Relaxed crystal structures

TiCo6P4 (P-6m2), relaxed in r2SCAN:
{"group": "P-6m2", "cell": {"a": 6.446, "c": 3.387}, "sites": [["Ti", "1a", 0, 0, 0], ["Co", "3j", 0.534, 0.466, 0], ["Co", "3k", 0.1986, 0.8014, 0.5], ["P", "1c", "1/3", "2/3", 0], ["P", "3k", 0.8154, 0.1846, 0.5]]}

Ti2Co5BeB2 (P4/mbm), relaxed in r2SCAN:
{"group": "P4/mbm", "cell": {"a": 8.304, "c": 2.863}, "sites": [["Ti", "4g", 0.1755, 0.6755, 0], ["Co", "2c", 0, 0.5, 0.5], ["Co", "8j", 0.0687, 0.2126, 0.5], ["Be", "2a", 0, 0, 0], ["B", "4g", 0.3765, 0.8765, 0]]}

Ti2MnCo5B2 (P4/mbm), relaxed in r2SCAN:
{"group": "P4/mbm", "cell": {"a": 8.468, "c": 2.929}, "sites": [["Ti", "4g", 0.1762, 0.6762, 0], ["Mn", "2a", 0, 0, 0], ["Co", "2c", 0, 0.5, 0.5], ["Co", "8j", 0.069, 0.2196, 0.5], ["B", "4g", 0.3795, 0.8795, 0]]}
